Relaxed structures: InFeF6

In InFeF6, every F atom was replaced by H, Cl or Br. Each began in the structure of InFeF6, and the atoms and the lattice relaxed within its symmetry.

InFeCl6 (P-1), spin-polarized, relaxed in PBEsol:
{"group": "P-1", "cell": {"a": 6.109, "b": 6.111, "c": 6.575, "alpha": 62.33, "beta": 62.36, "gamma": 60.04}, "sites": [["Cl", "2i", 0.0784, 0.4014, 0.7582], ["Cl", "2i", 0.2373, 0.9213, 0.2419], ["Cl", "2i", 0.401, 0.7615, 0.7595], ["Fe", "1a", 0, 0, 0], ["In", "1h", 0.5, 0.5, 0.5]]}

InFeCl6 (P-1), spin-polarized, relaxed in r2SCAN:
{"group": "P-1", "cell": {"a": 6.168, "b": 6.169, "c": 6.644, "alpha": 62.34, "beta": 62.35, "gamma": 60.01}, "sites": [["Cl", "2i", 0.0827, 0.3995, 0.7575], ["Cl", "2i", 0.2394, 0.9171, 0.2426], ["Cl", "2i", 0.3992, 0.7603, 0.7578], ["Fe", "1a", 0, 0, 0], ["In", "1h", 0.5, 0.5, 0.5]]}

InFeCl6 (P-1), spin-polarized, relaxed in r2SCAN+rVV10:
{"group": "P-1", "cell": {"a": 6.093, "b": 6.094, "c": 6.6, "alpha": 62.51, "beta": 62.52, "gamma": 60.02}, "sites": [["Cl", "2i", 0.0761, 0.4058, 0.7575], ["Cl", "2i", 0.2391, 0.9237, 0.2426], ["Cl", "2i", 0.4056, 0.7607, 0.7578], ["Fe", "1a", 0, 0, 0], ["In", "1h", 0.5, 0.5, 0.5]]}

InFeBr6 (P-1), spin-polarized, relaxed in PBEsol:
{"group": "P-1", "cell": {"a": 6.469, "b": 6.473, "c": 6.961, "alpha": 62.31, "beta": 62.36, "gamma": 60.06}, "sites": [["Br", "2i", 0.0728, 0.4069, 0.758], ["Br", "2i", 0.2369, 0.9271, 0.2418], ["Br", "2i", 0.4061, 0.7615, 0.7602], ["Fe", "1a", 0, 0, 0], ["In", "1h", 0.5, 0.5, 0.5]]}

InFeBr6 (P-1), spin-polarized, relaxed in r2SCAN:
{"group": "P-1", "cell": {"a": 6.567, "b": 6.568, "c": 7.061, "alpha": 117.71, "beta": 90.01, "gamma": 119.98}, "sites": [["Br", "2i", 0.0799, 0.8399, 0.2427], ["Br", "2i", 0.2396, 0.8374, 0.7574], ["Br", "2i", 0.4023, 0.4821, 0.242], ["Fe", "1a", 0, 0, 0], ["In", "1f", 0.5, 0, 0.5]]}

InFeBr6 (P-1), spin-polarized, relaxed in r2SCAN+rVV10:
{"group": "P-1", "cell": {"a": 6.482, "b": 6.483, "c": 7.007, "alpha": 62.45, "beta": 62.46, "gamma": 60.03}, "sites": [["Br", "2i", 0.0736, 0.4089, 0.7572], ["Br", "2i", 0.2393, 0.9263, 0.2428], ["Br", "2i", 0.4085, 0.7603, 0.7579], ["Fe", "1a", 0, 0, 0], ["In", "1h", 0.5, 0.5, 0.5]]}
